Relaxed point defects in Ag2HgSiSeS3 (Cm)

Each is one defect in a periodic cell, named by the atoms that it adds and removes. Nearby atoms may have rearranged, and its site needn't be the most stable one. Unless it was free, the lattice is the bulk crystal's, which may come from another functional.

One interstitial Hg atom (Ag12Hg7S18Se6Si6, charge +1, atomic moments summing to 0.7 μB), loosely relaxed in r2SCAN:
49
Lattice="8.0007 -3.9468 -5.8013 -8.0823 3.9468 -5.8618 8.0415 7.8936 0.0302" pbc="T T T"
S 1.861 2.259 -10.193
S 5.967 6.193 -10.129
Si 1.811 3.941 -8.885
Hg 5.687 3.999 -8.808
Si 5.862 7.878 -8.818
Si 5.627 0.02 -8.735
Hg 1.609 0.205 -8.672
Hg 1.929 7.703 -8.627
S 8.127 3.96 -7.76
S 0.072 3.974 -7.66
S 3.896 0.032 -7.521
Se -4.456 3.912 -7.531
S 4.194 7.855 -7.497
Se 11.556 3.964 -7.42
Se 3.522 3.866 -7.345
Se -0.278 7.797 -7.291
Se 7.517 7.882 -7.236
Se 7.211 0.061 -7.085
Ag 8.069 -2.256 -5.928
Ag -0.202 2.287 -5.856
Ag 8.217 2.344 -5.872
Ag 8.122 5.6 -5.877
Ag 4.034 9.757 -5.85
Ag 4.039 -1.812 -5.824
Ag 12.093 1.839 -5.806
Ag 4.23 5.929 -5.832
Ag -4.107 5.953 -5.847
Ag 0.011 10.016 -5.84
Ag 4.125 1.79 -5.677
Ag -0.117 5.536 -5.7
S 1.967 6.671 -4.707
S 1.877 1.296 -4.579
S 6.023 -2.308 -4.331
S 10.064 1.682 -4.312
S 6.146 2.25 -4.308
S -2.157 5.631 -4.26
S 6.127 5.622 -4.253
S 10.047 5.872 -4.282
S 1.994 9.929 -4.319
S -2.127 2.263 -4.223
Si 1.855 8.167 -3.17
Si 1.874 -0.276 -3.136
Hg 5.849 -0.056 -3.072
Hg 2.805 4.947 -3.125
Si 6.136 3.911 -2.965
Hg 0.916 2.958 -2.923
Hg 5.822 7.862 -2.926
S 8.204 7.778 -1.823
S 4.483 3.877 -1.619

One interstitial Si atom (Ag12Hg6S18Se6Si7, charge +4), relaxed in r2SCAN:
49
Lattice="8.0007 -3.9468 -5.8013 -8.0823 3.9468 -5.8618 8.0415 7.8936 0.0302" pbc="T T T"
S 6.035 6.342 -10.295
S 2.12 2.266 -10.193
Hg 1.904 0.079 -8.877
Si 5.936 7.992 -8.889
Si 1.761 3.893 -8.848
Hg 5.134 4.693 -8.804
Hg 1.868 7.839 -8.692
S 8.024 3.867 -7.787
S 0.032 3.681 -7.66
S 4.239 -0.048 -7.649
Se 7.883 0.133 -7.602
S 4.235 7.918 -7.605
Se 7.736 7.685 -7.491
Se -0.362 8.071 -7.351
Se 3.444 3.717 -7.261
Se -4.481 4.002 -7.329
Se 11.536 4.104 -7.274
Ag -0.503 5.696 -6.426
Ag 4.205 5.919 -6.108
Ag -3.941 6.255 -5.954
Ag -0.019 1.859 -5.932
Ag 4.101 9.68 -5.867
Ag 0.183 10.271 -5.92
Ag 4.115 -1.646 -5.725
Ag 4.265 1.518 -5.742
Ag 11.949 2.053 -5.675
Ag 8.066 2.344 -5.67
Ag 8.24 -2.457 -5.595
Ag 7.973 6.197 -5.388
S 1.993 1.501 -4.496
S -1.98 2.169 -4.391
S 2.054 9.666 -4.392
S 6.109 -2.149 -4.322
S 5.845 5.763 -4.282
S 9.977 1.696 -4.195
S 6.038 2.323 -4.208
S -1.839 5.678 -4.22
S 10.102 6.101 -4.214
S 1.753 6.208 -4.233
Si -2.079 3.79 -3.079
Si -0.021 5.965 -3.087
Si 1.941 8.054 -3.064
Si 1.891 -0.075 -3.003
Hg 2.667 3.251 -3.036
Si 6.01 4.069 -3
Hg 5.76 0.032 -2.911
Hg 5.721 7.94 -2.876
S 0.11 0.169 -1.859
S 4.333 4.226 -1.642

One interstitial Si atom (Ag12Hg6S18Se6Si7, charge +3, atomic moments summing to 0.6 μB), loosely relaxed in r2SCAN:
49
Lattice="8.0007 -3.9468 -5.8013 -8.0823 3.9468 -5.8618 8.0415 7.8936 0.0302" pbc="T T T"
S 6.066 6.372 -10.329
S 2.1 2.228 -10.169
Si 1.769 3.884 -8.854
Si 5.968 8.012 -8.923
Hg 1.855 0.08 -8.761
Hg 5.133 4.73 -8.838
Hg 1.925 7.835 -8.572
S 8.016 3.886 -7.761
S 4.17 -0.048 -7.628
S 0.052 3.693 -7.641
S 4.291 7.901 -7.606
Se 7.749 0.178 -7.534
Se -4.495 3.851 -7.405
Se 7.689 7.743 -7.427
Se 3.475 3.733 -7.274
Se 11.534 4.068 -7.318
Se -0.322 8.081 -7.331
Ag -0.428 5.716 -6.367
Ag -4.161 6.107 -6.126
Ag 4.132 5.92 -6.021
Ag 0.244 10.306 -5.962
Ag 4.374 1.569 -5.773
Ag 0.074 1.933 -5.84
Ag 4.156 9.612 -5.818
Ag 8.247 -2.378 -5.705
Ag 4.111 -1.687 -5.748
Ag 11.938 2.018 -5.68
Ag 8.114 2.368 -5.616
Ag 7.982 5.953 -5.551
S 2.129 1.431 -4.572
S -1.954 2.222 -4.365
S 2.076 9.7 -4.385
S 6.132 -2.122 -4.346
S 5.881 5.754 -4.268
S 10.07 5.999 -4.273
S 1.683 6.24 -4.259
S 10.012 1.698 -4.165
S 6.085 2.345 -4.182
S -1.891 5.734 -4.216
Si 1.907 -0.116 -3.141
Si -2.157 3.855 -3.075
Si -0.072 5.982 -3.071
Si 1.91 8.077 -3.086
Hg 5.78 0.09 -2.899
Hg 2.366 3.382 -2.915
Si 6.009 4.079 -2.945
Hg 5.751 7.936 -2.879
S 0.15 0.179 -1.937
S 4.433 4.173 -1.565

S in place of one Ag atom (Ag11Hg6S19Se6Si6, charge +1), loosely relaxed in r2SCAN:
48
Lattice="8.0007 -3.9468 -5.8013 -8.0823 3.9468 -5.8618 8.0415 7.8936 0.0302" pbc="T T T"
S 0.068 1.781 -10.845
S 6.059 6.184 -10.195
S -1.782 1.793 -9.87
S 1.808 2.131 -9.73
Hg 5.897 3.944 -8.799
Si 1.791 4.128 -8.773
Si 5.999 7.744 -8.775
Hg 1.867 -0.55 -8.429
S 4.165 7.89 -7.758
S 4.198 -0.042 -7.578
S 8.205 3.905 -7.591
Se 7.565 -0.16 -7.488
S 0.083 4.076 -7.517
Se -4.514 3.897 -7.389
Se 3.617 4.008 -7.42
Se 11.677 3.979 -7.359
Se -0.431 7.958 -7.42
Se 7.662 7.815 -7.209
Ag 8.052 1.945 -5.989
Ag 0.082 10.202 -5.958
Ag 4.129 1.833 -5.915
Ag 4.07 6.222 -5.852
Ag 4.027 9.543 -5.893
Ag 12.108 1.786 -5.824
Ag 0.062 2.208 -5.827
Ag -4.357 6.047 -5.795
Ag 4.492 -1.774 -5.742
Ag 8.216 5.603 -5.71
Ag -0.064 5.887 -5.726
S -2.077 2.275 -4.465
S 2.086 1.693 -4.431
S 9.994 1.718 -4.355
S 6.062 2.333 -4.372
S -2.227 5.699 -4.421
S 6.038 5.698 -4.361
S 10.289 6.181 -4.406
S 1.98 9.498 -4.385
S 2.017 6.119 -4.346
Si 1.908 -0.006 -3.162
Si -2.149 3.963 -3.162
Si 5.898 4.022 -3.055
Hg 9.757 4.022 -3.082
Si 1.926 7.811 -3.061
Hg 1.825 3.879 -2.971
Hg 5.892 7.953 -2.982
Hg 5.793 0.516 -2.653
S 0.204 0.054 -1.952
S 4.182 3.92 -1.781

S in place of one Si atom (Ag12Hg6S19Se6Si5, charge +2), loosely relaxed in r2SCAN:
48
Lattice="8.0007 -3.9468 -5.8013 -8.0823 3.9468 -5.8618 8.0415 7.8936 0.0302" pbc="T T T"
S 2.025 2.232 -10.16
S 6.019 6.244 -10.143
Hg 1.544 0.002 -8.969
Si 1.873 3.935 -8.841
Si 5.863 7.935 -8.834
Hg 5.817 4.227 -8.574
S 4.19 0.001 -7.741
S 0.144 3.932 -7.609
S 8.179 3.907 -7.58
S 4.148 7.87 -7.57
Se -4.458 3.963 -7.389
Se -0.408 7.901 -7.359
Se 7.689 0.038 -7.259
Se 3.6 3.839 -7.316
Se 11.618 4.054 -7.302
Se 7.583 7.904 -7.291
Ag 4.049 9.673 -5.852
Ag 0.063 10.135 -5.881
Ag 8.148 -2.106 -5.791
Ag 4.08 -1.608 -5.807
Ag 4.079 1.612 -5.804
Ag 12.146 1.864 -5.829
Ag 8.209 2.142 -5.751
Ag -0.018 2.172 -5.787
Ag 8.109 5.682 -5.818
Ag 0.027 5.75 -5.841
Ag 4.037 6.035 -5.831
Ag -3.875 6.106 -5.849
S 6.043 -2.215 -4.301
S 2.015 1.727 -4.34
S 6.06 2.197 -4.313
S -2.067 2.286 -4.318
S -1.981 5.631 -4.29
S 6.042 5.582 -4.335
S 2.008 6.173 -4.301
S 10.066 6.192 -4.302
S 2.009 9.606 -4.333
S 10.129 1.701 -4.249
Si 1.907 0.011 -3.059
S -2.132 3.937 -3.127
Si 5.941 3.892 -3.021
Si 1.9 7.891 -3.044
Hg 5.856 -0.003 -2.912
Hg 1.895 3.932 -2.896
Hg 9.892 3.965 -2.884
Hg 5.84 7.556 -2.73
S 0.162 0.068 -1.815
S 4.234 3.948 -1.732

S in place of one Si atom (Ag12Hg6S19Se6Si5, charge +1, atomic moments summing to 0.7 μB), loosely relaxed in r2SCAN:
48
Lattice="8.0007 -3.9468 -5.8013 -8.0823 3.9468 -5.8618 8.0415 7.8936 0.0302" pbc="T T T"
S 2.039 2.221 -10.106
S 6.023 6.214 -10.131
Hg 1.605 -0.021 -8.874
Si 1.888 3.936 -8.826
Si 5.863 7.91 -8.833
Hg 5.81 4.101 -8.647
S 4.117 -0.015 -7.754
S 0.143 3.944 -7.608
S 8.17 3.909 -7.597
S 4.142 7.845 -7.581
Se -4.462 3.966 -7.42
Se -0.404 7.896 -7.359
Se 3.613 3.85 -7.298
Se 11.61 4.035 -7.323
Se 7.568 7.91 -7.282
Se 7.884 0.038 -7.019
Ag -3.958 6.132 -5.906
Ag 3.999 9.67 -5.901
Ag 0.048 10.131 -5.897
Ag 4.089 -1.617 -5.831
Ag 4.09 1.598 -5.826
Ag 12.154 1.857 -5.828
Ag -0.005 2.197 -5.774
Ag 0.025 5.733 -5.812
Ag 8.133 5.682 -5.835
Ag 4.051 6.041 -5.812
Ag 8.158 -2.19 -5.727
Ag 8.231 2.236 -5.678
S -2.134 2.261 -4.396
S -2.069 5.632 -4.372
S 6.03 -2.239 -4.299
S 2.029 1.741 -4.345
S 6.058 2.225 -4.315
S 6.069 5.617 -4.332
S 2.011 6.16 -4.304
S 10.076 6.195 -4.311
S 1.98 9.599 -4.343
S 10.172 1.714 -4.209
S -2.157 3.925 -3.153
Si 1.898 0.024 -3.079
Si 1.888 7.885 -3.063
Si 5.956 3.922 -3.027
Hg 5.868 0 -2.935
Hg 9.887 3.98 -2.881
Hg 1.872 3.932 -2.82
Hg 5.832 7.691 -2.815
S 0.159 0.062 -1.834
S 4.249 3.984 -1.761

Se in place of one Ag atom (Ag11Hg6S18Se7Si6, charge +1), loosely relaxed in r2SCAN:
48
Lattice="8.0007 -3.9468 -5.8013 -8.0823 3.9468 -5.8618 8.0415 7.8936 0.0302" pbc="T T T"
Se 0.173 1.556 -10.947
S 6.017 6.157 -10.169
S -1.833 1.745 -9.946
S 1.985 2.161 -9.713
Hg 5.877 3.928 -8.771
Si 1.821 4.133 -8.779
Si 5.954 7.753 -8.783
Hg 1.826 -0.521 -8.409
S 4.136 7.889 -7.729
S 4.186 -0.025 -7.583
S 8.197 3.912 -7.58
Se 7.549 -0.177 -7.47
S 0.094 4.039 -7.545
Se -4.501 3.913 -7.394
Se 3.615 4.039 -7.378
Se 11.667 3.955 -7.352
Se -0.437 7.973 -7.407
Se 7.614 7.836 -7.207
Ag 8.058 1.94 -6.004
Ag 4.137 1.841 -5.909
Ag 4.012 9.564 -5.887
Ag 0.053 10.202 -5.892
Ag 4.442 -1.801 -5.793
Ag 12.085 1.761 -5.81
Ag 0.072 2.215 -5.811
Ag -0.043 5.866 -5.777
Ag -4.284 6.088 -5.821
Ag 4.074 6.232 -5.813
Ag 8.222 5.624 -5.719
S -2.078 2.292 -4.468
S 2.091 1.712 -4.417
S 6.072 2.349 -4.375
S -2.175 5.705 -4.412
S 6.054 5.71 -4.355
S 10.281 6.192 -4.402
S 1.985 9.509 -4.36
S 9.985 1.739 -4.347
S 2.002 6.129 -4.343
Si 1.919 0.006 -3.161
Si -2.154 3.975 -3.153
Si 5.904 4.032 -3.052
Hg 9.757 4.034 -3.059
Si 1.914 7.816 -3.051
Hg 1.801 3.906 -2.961
Hg 5.846 7.987 -3.018
Hg 5.815 0.504 -2.674
S 0.186 0.001 -1.978
S 4.174 3.935 -1.798

Se in place of one Si atom (Ag12Hg6S18Se7Si5, charge +2), loosely relaxed in r2SCAN:
48
Lattice="8.0007 -3.9468 -5.8013 -8.0823 3.9468 -5.8618 8.0415 7.8936 0.0302" pbc="T T T"
S 2.055 2.207 -10.126
S 6.053 6.233 -10.15
Hg 1.616 -0.015 -8.873
Si 1.875 3.924 -8.84
Si 5.874 7.911 -8.832
Hg 5.797 4.122 -8.717
S 0.138 3.931 -7.623
S 8.156 3.882 -7.603
S 4.134 7.842 -7.605
S 4.092 -0.026 -7.533
Se -4.478 3.95 -7.382
Se 3.618 3.866 -7.339
Se 11.617 4.027 -7.307
Se 7.576 7.852 -7.269
Se -0.417 7.972 -7.338
Se 7.715 0.027 -7.184
Ag 0.016 2.118 -5.867
Ag 0.085 5.815 -5.937
Ag -3.891 6.101 -5.878
Ag 4.023 9.623 -5.881
Ag 0.112 10.198 -5.871
Ag 8.205 -2.167 -5.762
Ag 12.17 1.871 -5.802
Ag 8.086 5.619 -5.837
Ag 4.055 6.039 -5.826
Ag 4.05 -1.734 -5.702
Ag 4.06 1.724 -5.736
Ag 8.222 2.195 -5.736
S -2.049 2.191 -4.423
S -1.928 5.722 -4.411
S 6.074 -2.224 -4.282
S 1.984 1.748 -4.312
S 10.136 1.687 -4.258
S 6.073 2.224 -4.286
S 6.042 5.608 -4.324
S 2.005 6.182 -4.315
S 10.007 6.203 -4.286
S 2.017 9.606 -4.315
Si 1.881 0.023 -3.038
Se -2.12 3.942 -3.049
Si 5.93 3.928 -3.002
Hg 1.907 3.977 -2.956
Si 1.894 7.893 -3.031
Hg 5.824 0.003 -2.921
Hg 9.861 3.94 -2.901
Hg 5.802 7.698 -2.866
S 0.128 0.089 -1.821
S 4.218 3.971 -1.727

Se in place of one Si atom (Ag12Hg6S18Se7Si5, charge +1, atomic moments summing to 0.7 μB), relaxed in r2SCAN:
48
Lattice="8.0007 -3.9468 -5.8013 -8.0823 3.9468 -5.8618 8.0415 7.8936 0.0302" pbc="T T T"
S 6.02 6.218 -10.152
S 2.036 2.202 -10.11
Hg 1.715 -0.029 -8.76
Si 1.895 3.929 -8.848
Hg 5.808 3.99 -8.831
Si 5.872 7.893 -8.838
S 0.153 3.936 -7.627
S 8.159 3.911 -7.613
S 4.131 7.849 -7.611
S 4.017 -0.022 -7.437
Se 3.645 3.907 -7.358
Se -4.469 3.954 -7.379
Se -0.425 7.96 -7.354
Se 11.645 3.986 -7.332
Se 7.577 7.851 -7.292
Se 7.756 0.009 -7.11
Ag 0.073 2.136 -5.875
Ag 0.14 5.786 -5.931
Ag -3.949 6.139 -5.886
Ag 4.021 9.632 -5.88
Ag 12.142 1.829 -5.808
Ag 8.103 5.634 -5.819
Ag 4.057 6.069 -5.825
Ag 0.085 10.165 -5.848
Ag 8.167 -2.214 -5.726
Ag 4.046 -1.798 -5.711
Ag 4.057 1.783 -5.735
Ag 8.179 2.236 -5.73
S -2.021 2.129 -4.494
S -1.931 5.78 -4.514
S 6.057 -2.231 -4.27
S 1.993 1.75 -4.285
S 10.119 1.698 -4.258
S 6.063 2.233 -4.279
S 6.042 5.626 -4.327
S 2.025 6.177 -4.304
S 10.014 6.2 -4.266
S 2.012 9.606 -4.313
Si 1.879 0.024 -3.023
Se -2.143 3.946 -3.029
Si 5.926 3.948 -3.013
Hg 5.82 7.832 -2.979
Si 1.902 7.894 -3.033
Hg 5.842 0.005 -2.908
Hg 9.864 3.944 -2.897
Hg 1.847 3.983 -2.891
S 0.13 0.054 -1.808
S 4.203 3.978 -1.763

Ag in place of one S atom (Ag13Hg6S17Se6Si6, charge +1), relaxed in r2SCAN:
48
Lattice="8.0007 -3.9468 -5.8013 -8.0823 3.9468 -5.8618 8.0415 7.8936 0.0302" pbc="T T T"
S 1.97 2.403 -10.318
S 5.988 6.179 -10.094
Hg 5.953 3.851 -8.896
Si 1.889 4.046 -8.947
Si 5.87 7.877 -8.804
Hg 1.728 0.511 -8.684
Ag 3.754 -1.286 -8.416
S 0.173 4.016 -7.702
S 8.225 3.854 -7.603
Se 3.692 3.845 -7.523
Se 11.795 3.956 -7.484
S 4.164 7.877 -7.527
Se 7.411 0.028 -7.276
Se -4.439 3.853 -7.348
Se 7.621 7.827 -7.3
Se -0.437 7.943 -7.304
Ag 0.262 2.186 -6.042
Ag 0.117 5.723 -5.854
Ag 4.01 5.943 -5.912
Ag -3.909 6.051 -5.923
Ag 8.008 -2.138 -5.825
Ag 12.179 1.802 -5.813
Ag 8.144 2.153 -5.754
Ag 8.016 5.6 -5.836
Ag 0.062 10.122 -5.737
Ag 4.132 9.606 -5.648
Ag 3.93 2.329 -5.463
Ag 11.965 5.669 -5.547
S -1.771 2.236 -4.482
S -1.983 5.584 -4.411
S 10.129 1.846 -4.284
S 6.07 2.248 -4.256
S 5.986 5.608 -4.333
S 2.043 6.071 -4.292
S 9.927 6.208 -4.265
S 2.008 9.565 -4.264
S 6.024 -2.248 -4.246
S 1.921 1.737 -4.195
Hg 6.114 7.887 -3.158
Si -2.231 3.88 -3.116
Si 1.924 7.808 -3.074
Si 1.909 -0.01 -2.975
Si 5.921 3.96 -2.966
Hg 5.825 0.022 -2.908
Hg 1.689 3.961 -2.757
Hg 9.886 4.006 -2.799
S 4.168 3.963 -1.754
S 0.192 -0.013 -1.714

Ag in place of one S atom (Ag13Hg6S17Se6Si6, charge +3), relaxed in r2SCAN:
48
Lattice="8.0007 -3.9468 -5.8013 -8.0823 3.9468 -5.8618 8.0415 7.8936 0.0302" pbc="T T T"
S 6.136 6.315 -10.132
Ag 3.274 2.111 -8.899
Si 5.853 7.975 -8.802
Hg 6.087 4.323 -8.596
Si 1.983 4.455 -8.528
Hg 9.393 7.148 -8.546
S 4.028 -0.118 -7.716
S 0.165 3.992 -7.701
S 4.063 7.855 -7.669
S 8.288 3.87 -7.459
Se 11.694 3.879 -7.357
Se -0.446 7.768 -7.412
Se 7.565 0.044 -7.298
Se -4.594 3.849 -7.263
Se 3.762 4.075 -7.199
Se 7.531 8.114 -7.195
Ag 7.391 -2.345 -6.26
Ag -3.582 5.979 -6.075
Ag 4.304 -1.871 -5.851
Ag 4.092 1.567 -5.882
Ag 8.184 5.85 -5.873
Ag 0.162 9.932 -5.933
Ag 12.352 1.754 -5.809
Ag -0.226 5.663 -5.757
Ag 4.236 9.51 -5.825
Ag 0.22 2.52 -5.718
Ag 8.195 2.109 -5.633
Ag 4.064 6.383 -5.641
S 6.021 2.214 -4.362
S -1.922 2.278 -4.369
S 6.088 5.571 -4.406
S 10.175 6.262 -4.394
S 2.075 9.419 -4.368
S 2.108 1.729 -4.284
S 10.252 1.742 -4.299
S 1.913 6.071 -4.341
S 6.139 -2.109 -4.174
S -2.157 5.781 -4.126
Si 1.866 0.009 -3.056
Si 5.886 3.923 -3.061
Hg 5.777 7.841 -3.124
Hg 5.507 0.162 -2.999
Si -2.148 3.918 -3.031
Hg 9.719 4.237 -2.994
Si 1.935 7.731 -3.022
Hg 1.78 3.893 -2.888
S 8.12 7.701 -1.905
S 4.184 3.951 -1.783

Ag in place of one S atom (Ag13Hg6S17Se6Si6, charge -1), loosely relaxed in r2SCAN:
48
Lattice="8.0007 -3.9468 -5.8013 -8.0823 3.9468 -5.8618 8.0415 7.8936 0.0302" pbc="T T T"
Hg 1.238 0.636 -10.174
S 6.011 6.229 -10.071
Ag 3.376 1.979 -9.315
Si 2.044 3.911 -8.745
Si 5.892 7.939 -8.748
Hg -2.095 3.94 -8.595
Hg 5.89 4.346 -8.318
S 4.11 -0.025 -7.695
S 4.107 7.916 -7.589
S 0.248 3.997 -7.496
Se 7.734 7.942 -7.475
Se -4.472 3.766 -7.397
S 8.216 3.816 -7.389
Se -0.374 7.959 -7.363
Se 7.687 -0.027 -7.319
Se 11.676 3.817 -7.262
Se 3.646 4.228 -7.008
Ag 7.467 -2.34 -6.164
Ag -3.455 5.812 -6.152
Ag 4.184 1.813 -5.975
Ag 4.059 -1.804 -5.924
Ag 0.101 2.075 -5.866
Ag 8.005 5.864 -5.91
Ag -0.124 5.833 -5.789
Ag 12.15 1.695 -5.681
Ag 0.174 10.083 -5.711
Ag 8.091 2.021 -5.614
Ag 3.993 9.47 -5.609
Ag 3.995 6.453 -5.539
S 2.118 1.68 -4.356
S 10.031 6.19 -4.404
S -1.952 2.277 -4.342
S 6.038 5.605 -4.287
S 5.918 -2.19 -4.232
S 10.112 1.695 -4.194
S 6.003 2.191 -4.205
S 1.89 6.077 -4.206
S -2.052 5.755 -4.115
S 2.022 9.52 -4.078
Si 1.923 -0.036 -3.116
Si -2.094 3.922 -2.982
Si 5.948 3.936 -2.974
Hg 9.883 3.985 -3.03
Hg 5.782 7.918 -3.004
Hg 1.915 3.813 -2.932
Si 1.888 7.796 -2.933
S 8.188 7.71 -1.932
S 4.236 3.895 -1.691

Ag in place of one S atom (Ag13Hg6S17Se6Si6, charge +2, atomic moments summing to 0.6 μB), loosely relaxed in r2SCAN:
48
Lattice="8.0007 -3.9468 -5.8013 -8.0823 3.9468 -5.8618 8.0415 7.8936 0.0302" pbc="T T T"
S 6.124 6.28 -10.13
Ag 3.105 1.949 -9
Si 5.893 7.964 -8.834
Hg 1.477 -0.547 -8.653
Si 1.919 4.087 -8.724
Hg 5.945 4.3 -8.502
S 4.103 7.888 -7.702
S 4.093 -0.125 -7.634
S 0.131 4.044 -7.598
S 8.247 3.938 -7.466
Se -0.409 7.874 -7.425
Se 7.634 0.041 -7.343
Se -4.517 3.843 -7.315
Se 11.689 3.848 -7.344
Se 3.677 4.176 -7.173
Se 7.549 8.101 -7.221
Ag 7.487 -2.32 -6.214
Ag -3.607 5.941 -6.1
Ag 4.084 1.801 -5.982
Ag 0.17 10.019 -5.866
Ag 4.252 -1.953 -5.807
Ag -0.252 5.801 -5.762
Ag 8.144 5.894 -5.849
Ag 4.195 9.526 -5.838
Ag 12.251 1.729 -5.722
Ag 8.111 2.133 -5.689
Ag 0.211 2.436 -5.725
Ag 4.01 6.429 -5.654
S -1.936 2.27 -4.353
S 6.041 5.608 -4.389
S 10.153 6.204 -4.377
S 2.122 1.689 -4.316
S 10.139 1.678 -4.309
S 5.99 2.223 -4.325
S 1.877 6.109 -4.32
S 2.094 9.458 -4.349
S 6.16 -2.119 -4.196
S -2.197 5.779 -4.114
Si 1.929 -0.026 -3.075
Si 5.912 3.946 -3.052
Hg 9.791 4.016 -3.085
Si -2.122 3.92 -3.027
Si 1.913 7.776 -3.002
Hg 5.826 7.851 -3.049
Hg 5.762 0.132 -2.865
Hg 1.874 3.851 -2.926
S 8.2 7.714 -1.887
S 4.212 3.961 -1.756

Ag in place of one Se atom (Ag13Hg6S18Se5Si6, charge +1), loosely relaxed in r2SCAN:
48
Lattice="8.0007 -3.9468 -5.8013 -8.0823 3.9468 -5.8618 8.0415 7.8936 0.0302" pbc="T T T"
S 1.971 2.239 -10.16
S 5.932 6.177 -10.172
Si 5.906 7.887 -8.897
Hg 1.838 0.009 -8.827
Si 1.838 3.924 -8.85
Hg 5.714 3.946 -8.804
S 4.187 -0.007 -7.607
S 0.07 3.82 -7.649
S 8.12 4.077 -7.638
S 4.221 7.898 -7.578
Se -4.466 3.955 -7.357
Se -0.417 7.909 -7.363
Se 7.649 0.023 -7.331
Se 3.554 3.947 -7.325
Se 11.612 3.934 -7.324
Ag 7.648 7.889 -7.158
Ag 8.109 2.277 -5.888
Ag 0.032 5.649 -5.935
Ag 8.078 -2.182 -5.795
Ag 4.072 -1.782 -5.849
Ag 12.01 1.734 -5.793
Ag 4.169 1.764 -5.838
Ag -3.937 6.129 -5.827
Ag 4.017 6.146 -5.794
Ag 4.097 9.679 -5.814
Ag 0.019 10.104 -5.803
Ag 0.157 2.39 -5.656
Ag 8.172 5.49 -5.633
S 6.017 -2.23 -4.319
S 2.091 1.689 -4.315
S 9.994 1.701 -4.257
S -1.984 2.229 -4.331
S 6.092 2.237 -4.301
S -1.969 5.662 -4.332
S 6.022 5.661 -4.319
S 1.945 6.209 -4.325
S 10.096 6.178 -4.259
S 2.013 9.619 -4.335
Si -2.08 3.955 -3.051
Si 1.895 0 -3.014
Hg 5.768 0.01 -2.972
Si 5.944 3.946 -3.026
Si 1.886 7.918 -3.044
Hg 1.86 3.965 -2.93
Hg 5.838 7.884 -2.898
Hg 9.915 3.92 -2.845
S 0.154 0.006 -1.796
S 4.208 3.928 -1.781

Ag in place of one Se atom (Ag13Hg6S18Se5Si6, charge +3), loosely relaxed in r2SCAN:
48
Lattice="8.0007 -3.9468 -5.8013 -8.0823 3.9468 -5.8618 8.0415 7.8936 0.0302" pbc="T T T"
S 1.938 2.25 -10.202
S 5.987 6.137 -10.204
Si 5.493 7.9 -9.29
Hg 2.433 0.028 -9.193
Si 1.825 3.905 -8.827
Hg 5.736 3.766 -8.715
S 0.054 3.695 -7.645
S 8.08 4.301 -7.642
S 4.28 7.872 -7.603
S 4.313 0.002 -7.499
Se -4.456 3.978 -7.354
Se 7.754 0.13 -7.319
Se 3.553 3.951 -7.323
Se -0.482 7.836 -7.281
Se 11.504 3.9 -7.209
Ag 6.319 7.775 -6.066
Ag 8.129 2.442 -5.966
Ag 0.014 5.519 -5.968
Ag 8.109 -2.092 -5.948
Ag -3.881 1.899 -5.853
Ag 0.081 10.021 -5.881
Ag 4.176 -1.835 -5.811
Ag 4.155 1.823 -5.783
Ag -3.937 6.167 -5.831
Ag 12.025 1.605 -5.746
Ag 3.901 6.01 -5.687
Ag 0.074 2.319 -5.626
Ag 8.128 5.538 -5.525
S 2.033 9.634 -4.377
S 6.157 -2.172 -4.269
S 2.072 1.626 -4.349
S 9.977 1.676 -4.256
S 6.135 2.316 -4.346
S -1.974 5.61 -4.35
S 1.839 6.272 -4.298
S -1.974 2.164 -4.206
S 5.998 5.754 -4.225
S 10.171 6.122 -4.236
Si 1.903 -0.034 -3.015
Hg 1.883 3.919 -3.032
Hg 9.629 3.906 -3.036
Si -1.988 3.962 -2.99
Si 5.935 3.961 -2.996
Si 1.86 7.972 -3.014
Hg 5.786 0.25 -2.889
Hg 5.788 7.904 -2.598
S 0.178 -0.029 -1.773
S 4.174 3.922 -1.823

Ag in place of one Se atom (Ag13Hg6S18Se5Si6, charge -1), loosely relaxed in r2SCAN:
48
Lattice="8.0007 -3.9468 -5.8013 -8.0823 3.9468 -5.8618 8.0415 7.8936 0.0302" pbc="T T T"
S 5.784 6.251 -10.209
S 2.002 2.08 -10.021
Si 1.814 3.839 -8.91
Hg 5.76 4.044 -8.838
Si 5.715 7.962 -8.845
Hg 1.678 7.654 -8.556
Hg 2.141 -0.137 -7.664
S 0.04 3.781 -7.685
S 8.155 3.997 -7.665
Ag -0.416 0.316 -7.553
S 3.968 7.906 -7.597
Se 11.644 3.817 -7.509
Se 7.916 -0.13 -7.446
Se -4.435 4.01 -7.35
Se 3.549 4.02 -7.386
S 4.666 -0.083 -7.327
Se -0.524 7.993 -7.27
Ag 8.506 5.943 -6.12
Ag 7.999 2.096 -6.019
Ag -0.032 5.64 -6.012
Ag 4.135 1.924 -5.9
Ag 11.891 1.716 -5.814
Ag 11.694 5.813 -5.833
Ag -4.011 6.183 -5.758
Ag 4.199 6.193 -5.774
Ag 3.981 9.696 -5.812
Ag 0.192 2.372 -5.661
Ag 0.002 10.264 -5.658
Ag 8.048 -2.218 -5.541
S 5.754 -2.244 -4.467
S 1.964 6.223 -4.491
S -1.99 2.234 -4.389
S 6.19 5.629 -4.402
S 9.88 1.639 -4.288
S 2.131 1.66 -4.302
S 6.102 2.242 -4.302
S -1.947 5.656 -4.303
S 1.996 9.703 -4.263
S 9.929 6.111 -4.061
Si 1.86 7.922 -3.184
Hg 5.721 -0.068 -3.098
Si -1.904 3.921 -3.052
Si 5.976 3.97 -3.058
Hg 2.029 4.054 -3.072
Si 1.891 0.008 -2.967
Hg 5.948 7.837 -2.997
S 4.245 3.923 -1.823
S 0.157 0.096 -1.72
